Relaxed point defects in AlAs (P63mc)

Each is one defect in a periodic cell, named by the atoms that it adds and removes. Nearby atoms may have rearranged, and its site needn't be the most stable one. Unless it was free, the lattice is the bulk crystal's, which may come from another functional.

Ge in place of one As atom (Al24As23Ge, charge +3, atomic moments summing to 1 μB), relaxed in r2SCAN:
48
Lattice="8.0144 0 -6.5846 -4.0072 6.9407 -6.5846 4.0072 6.9407 6.5846" pbc="T T T"
Al 1.896 8.024 -9.83
As 4.003 4.62 -7.41
As 2.006 8.091 -7.395
As 6.015 8.106 -7.376
Al -1.991 5.785 -6.587
Al 2.014 5.768 -6.581
Al 6.008 5.776 -6.597
Al 4.014 9.262 -6.562
Al 6.037 12.723 -6.589
Ge 8.001 2.291 -4.175
As 4.003 2.318 -4.132
As -2.027 5.791 -4.122
As 2.001 5.786 -4.121
As 6.004 5.763 -4.139
As 8.005 9.245 -4.117
As 0.01 9.277 -4.132
As 4.002 9.252 -4.115
As 6.01 12.708 -4.132
Al -0.006 4.617 -3.315
Al 3.986 4.622 -3.289
Al 1.991 8.079 -3.279
Al 6.005 8.085 -3.281
Al 10.004 8.082 -3.308
Al 3.982 11.55 -3.268
Al 7.999 11.541 -3.28
Al 0.004 11.558 -3.27
Al 8.026 4.713 -3.247
Al -1.933 8.061 -3.225
As 2.025 1.154 -0.828
As 4.014 4.633 -0.838
As 8.018 4.628 -0.815
As 0.005 4.661 -0.846
As 2.001 8.101 -0.83
As 6.008 8.091 -0.832
As 9.994 8.086 -0.838
As 0.01 11.57 -0.821
As 4.009 11.567 -0.823
Al 0.001 2.33 -0.113
Al 4.019 2.34 -0.007
Al 2.029 5.792 -0.02
Al 6.009 5.787 -0.005
Al 0.028 9.27 0.01
Al 4.016 9.252 -0.009
Al 8.009 9.252 -0.009
As 2.041 5.772 2.44
As 4.007 9.248 2.449
As 6.012 5.778 2.452
Al 5.987 8.074 3.295

Ge in place of one As atom (Al24As23Ge, charge +2, atomic moments summing to 0.5 μB), relaxed in r2SCAN:
48
Lattice="8.0144 0 -6.5846 -4.0072 6.9407 -6.5846 4.0072 6.9407 6.5846" pbc="T T T"
Al 1.937 8.068 -9.826
As 4.011 4.623 -7.414
As 2.019 8.097 -7.388
As 6.006 8.1 -7.422
Al 4.016 2.316 -6.595
Al 2.018 5.768 -6.58
Al 6.013 5.784 -6.589
Al 4.029 9.279 -6.57
Al 6.029 12.731 -6.586
As 4.019 2.332 -4.133
Ge 8.041 2.361 -4.134
As -1.993 5.735 -4.127
As 1.991 5.781 -4.116
As 5.983 5.824 -4.13
As 8.001 9.242 -4.124
As -0.007 9.264 -4.132
As 3.994 9.279 -4.116
As 6.023 12.736 -4.125
Al 0 4.583 -3.298
Al 3.992 4.642 -3.291
Al 7.939 4.655 -3.256
Al -1.994 8.018 -3.306
Al 1.988 8.085 -3.286
Al 5.983 8.11 -3.283
Al 10.004 8.077 -3.305
Al 8.007 11.543 -3.291
Al -0.026 11.557 -3.277
Al 3.981 11.573 -3.279
As 2.048 1.133 -0.847
As 0.004 4.624 -0.821
As 4.014 4.639 -0.832
As 8.01 4.649 -0.807
As 2.003 8.098 -0.83
As 6.015 8.095 -0.828
As 10.018 8.096 -0.833
As 0.003 11.569 -0.822
As 4.018 11.562 -0.829
Al 0.051 2.283 -0.053
Al 4.022 2.337 -0.008
Al 2.015 5.786 -0.007
Al 6.012 5.793 0.007
Al 0.013 9.261 -0.007
Al 4.022 9.252 -0.01
Al 2.023 12.71 -0.007
As 4.021 9.225 2.45
As 1.992 5.764 2.456
As 6 5.775 2.461
Al 6.006 8.066 3.285

Ge in place of one As atom (Al48As47Ge, charge -1), relaxed in r2SCAN:
96
Lattice="0 0 13.1691 12.0216 6.9407 0 0 13.8813 0" pbc="T T T"
Al 0.001 2.313 0.047
Al 1.99 5.778 0.011
Al 6.007 5.78 0.007
Al 10.017 5.798 0.012
Al 8.028 9.245 0.011
Al 0 9.259 0.007
Al 4.009 9.253 0.007
Al 2.008 12.738 0.01
Al 6.016 12.721 0.007
Al 10.033 12.72 0.012
Al 3.997 16.184 0.013
Al 8.015 16.195 0.005
Ge 0.001 2.315 2.47
As 1.997 5.8 2.474
As 6.005 5.781 2.473
As 10.003 5.781 2.476
As 8.004 9.243 2.474
As 0 9.26 2.473
As 4.008 9.252 2.471
As 2.023 12.719 2.474
As 6.015 12.721 2.473
As 10.023 12.743 2.475
As 4.017 16.181 2.476
As 8.014 16.197 2.469
Al 1.965 1.173 3.285
Al 3.99 4.619 3.282
Al 2.003 8.099 3.29
Al 6.006 8.097 3.29
Al 10.051 8.118 3.285
Al 12.017 11.528 3.284
Al -0.001 11.582 3.282
Al 4.008 11.561 3.29
Al 8.025 11.56 3.282
Al 6.013 15.038 3.289
Al 10.012 15.043 3.29
Al 8.011 18.505 3.29
As 4.001 4.622 5.756
As 8.012 4.626 5.761
As 2.003 8.101 5.762
As 6.007 8.095 5.761
As 10.007 8.089 5.768
As 4.01 11.564 5.762
As 8.02 11.566 5.756
As 12.019 11.58 5.768
As 2.015 15.031 5.768
As 6.013 15.035 5.761
As 10.017 15.041 5.761
As 12.02 18.513 5.756
Al 0.002 2.313 6.569
Al 1.999 5.783 6.587
Al 6.006 5.779 6.584
Al 10.017 5.788 6.591
Al 8.019 9.25 6.586
Al 0.001 9.261 6.584
Al 4.009 9.253 6.591
Al 2.008 12.728 6.586
Al 6.018 12.721 6.584
Al 10.025 12.725 6.591
Al 4.006 16.19 6.591
Al 8.015 16.195 6.588
As 0.001 2.313 9.043
As 4.012 2.317 9.056
As 2.009 5.786 9.051
As 6.01 5.784 9.054
As 0 9.255 9.054
As 4.007 9.254 9.06
As 8.01 9.258 9.051
As 2.004 12.718 9.051
As 6.011 12.725 9.054
As 10.012 12.727 9.056
As 8.014 16.195 9.056
As 10.019 19.66 9.056
Al 4.004 4.627 9.889
Al 8.012 4.627 9.884
Al 2 8.095 9.885
Al 6.011 8.097 9.884
Al 10.013 8.097 9.875
Al -0.001 11.568 9.889
Al 4.004 11.568 9.884
Al 8.011 11.566 9.889
Al 12.019 11.569 9.875
Al 2.003 15.035 9.875
Al 6.008 15.038 9.884
Al 10.016 15.037 9.884
As 2 1.158 12.326
As 8.014 4.628 12.348
As 2.002 8.097 12.349
As 6.011 8.096 12.348
As 10.021 8.098 12.325
As 4.008 11.566 12.348
As 12.019 11.563 12.325
As 6.01 15.036 12.348
As 10.018 15.038 12.347
As 4.001 4.622 12.353
As -0.001 11.573 12.352
As 8.02 11.565 12.353

Ge in place of one As atom (Al48As47Ge, charge +1), relaxed in r2SCAN:
96
Lattice="0 0 13.1691 12.0216 6.9407 0 0 13.8813 0" pbc="T T T"
Ge 11.972 9.242 2.418
As 2.031 5.807 2.453
As 6.019 5.782 2.454
As 8.004 9.239 2.451
As 0.005 9.252 2.457
As 4 9.278 2.456
As 6.018 12.72 2.456
As 10.049 12.675 2.453
As 1.976 12.766 2.456
As 4.021 16.199 2.453
As 8.02 16.163 2.455
As 9.995 19.637 2.451
Al 2.031 1.21 3.334
Al 0.09 4.613 3.321
Al 4.025 4.634 3.289
Al 2.015 8.113 3.298
Al 6.01 8.099 3.292
Al 10.031 8.07 3.309
Al 8.032 11.544 3.292
Al 4.01 11.592 3.298
Al 6.024 15.025 3.3
Al 10.044 15.014 3.293
Al 8.015 18.484 3.293
Al 12.011 18.513 3.291
As 3.997 4.624 5.748
As 5.992 8.092 5.749
As 8.001 11.559 5.75
As 10.007 15.03 5.749
As 12.003 18.501 5.75
As 2.001 1.156 5.776
As 0.001 4.635 5.769
As 1.992 8.095 5.755
As 9.99 8.078 5.773
As 3.991 11.568 5.753
As 5.995 15.03 5.755
As 7.998 18.495 5.751
Al 3.998 2.319 6.594
Al 2 5.782 6.595
Al 5.997 5.778 6.582
Al 9.996 5.77 6.589
Al 3.992 9.248 6.585
Al 7.992 9.244 6.586
Al 11.989 9.246 6.584
Al 1.978 12.713 6.587
Al 5.997 12.716 6.585
Al 9.999 12.715 6.582
Al 7.998 16.187 6.584
Al 12.007 16.188 6.585
As 4.012 2.318 9.049
As 2.014 5.788 9.05
As 6.01 5.783 9.042
As 4.005 9.257 9.046
As 8.003 9.254 9.041
As 12.014 9.252 9.042
As 1.998 12.717 9.043
As 6.009 12.723 9.046
As 10.011 12.723 9.039
As 8.014 16.187 9.045
As 12.02 16.19 9.046
As 10.012 19.651 9.044
Al 0.006 4.633 9.857
Al 4.011 4.628 9.878
Al 2.004 8.1 9.873
Al 6.007 8.094 9.872
Al 10.008 8.087 9.853
Al 4.006 11.569 9.874
Al 8.014 11.562 9.872
Al 2.007 15.038 9.859
Al 6.011 15.034 9.873
Al 10.019 15.034 9.874
Al 8.009 18.502 9.872
Al 12.016 18.504 9.874
As 1.991 1.155 12.313
As 3.993 4.622 12.34
As 1.99 8.097 12.335
As 5.992 8.093 12.335
As 9.993 8.084 12.301
As 3.988 11.571 12.339
As 8 11.558 12.335
As 12.014 11.57 12.309
As 5.994 15.031 12.335
As 10.006 15.027 12.338
As 7.997 18.496 12.333
As 12.002 18.504 12.336
Al 3.984 2.306 13.159
Al 1.986 5.78 13.16
Al 5.996 5.777 13.162
Al 9.992 5.782 13.159
Al 8.002 9.239 13.159
Al 11.983 9.245 13.155
Al 3.989 9.253 13.162
Al 1.974 12.732 13.159
Al 5.997 12.717 13.161
Al 10.009 12.705 13.156
Al 7.996 16.183 13.161
Al 12.006 16.19 13.162

Ge in place of one As atom (Al48As47Ge, atomic moments summing to 0.5 μB), relaxed in r2SCAN:
96
Lattice="0 0 13.1691 12.0216 6.9407 0 0 13.8813 0" pbc="T T T"
Al 3.995 2.308 0.001
Al 4.001 9.255 0.001
Al 6.01 12.722 -0.001
Al 12.019 16.194 -0.001
Ge 11.977 9.241 2.432
As 4.017 2.319 2.466
As 2.025 5.804 2.46
As 6.022 5.786 2.463
As 8.005 9.235 2.458
As 0.006 9.256 2.465
As 3.999 9.277 2.466
As 6.021 12.722 2.465
As 10.041 12.691 2.464
As 1.984 12.754 2.463
As 8.019 16.167 2.461
As 9.994 19.648 2.461
Al 2.01 1.203 3.324
Al 0.066 4.608 3.312
Al 4.018 4.635 3.286
Al 2.01 8.105 3.295
Al 6.003 8.102 3.291
Al 10.035 8.085 3.303
Al 8.026 11.543 3.29
Al 4.005 11.59 3.296
Al 6.014 15.032 3.295
Al 10.036 15.021 3.293
Al 8.014 18.485 3.291
Al 12.007 18.517 3.289
As 0.004 4.637 5.771
As 4.004 4.625 5.751
As 2.001 8.097 5.758
As 5.997 8.094 5.755
As 10.002 8.083 5.776
As 4.004 11.569 5.758
As 8.011 11.563 5.755
As 2.011 15.038 5.777
As 6.003 15.035 5.757
As 10.017 15.036 5.755
As 8.005 18.498 5.755
As 12.011 18.506 5.754
Al 4.008 2.319 6.596
Al 2.008 5.784 6.591
Al 6.007 5.781 6.583
Al 10.007 5.777 6.59
Al 8.006 9.246 6.582
Al -0.001 9.254 6.586
Al 4.002 9.254 6.59
Al 12.008 9.251 6.582
Al 1.994 12.719 6.585
Al 6.011 12.722 6.587
Al 10.013 12.722 6.587
Al 8.009 16.189 6.585
As 6.013 5.784 9.049
As 8.01 9.257 9.041
As 12.016 9.252 9.045
As 2.002 12.719 9.045
As 10.013 12.725 9.048
As 8.018 16.194 9.049
As 10.019 19.657 9.05
As 4.013 2.318 9.057
As 2.012 5.789 9.051
As 0 9.253 9.051
As 4.01 9.257 9.055
As 6.011 12.723 9.052
Al 2.004 1.156 9.865
Al 0.002 4.631 9.864
Al 4.008 4.629 9.881
Al 8.013 4.625 9.876
Al 2.003 8.099 9.876
Al 6.013 8.096 9.877
Al 10.008 8.091 9.867
Al 4.004 11.57 9.879
Al 8.013 11.564 9.88
Al 6.012 15.037 9.875
Al 10.017 15.036 9.879
Al 12.02 18.507 9.88
As 2.001 1.158 12.319
As 0 4.631 12.316
As 4.001 4.622 12.344
As 2 8.098 12.34
As 6 8.094 12.341
As 10.007 8.088 12.317
As 4 11.571 12.345
As 8.011 11.563 12.344
As 6.002 15.034 12.339
As 10.015 15.032 12.344
As 8.005 18.5 12.34
As 12.013 18.507 12.345
Al 1.995 5.781 13.166
Al 6.005 5.779 13.168
Al 10.006 5.787 13.167
Al 8.015 9.242 13.164
Al 12.004 9.251 13.168
Al 1.992 12.736 13.163
Al 10.024 12.712 13.165
Al 8.008 16.187 13.165
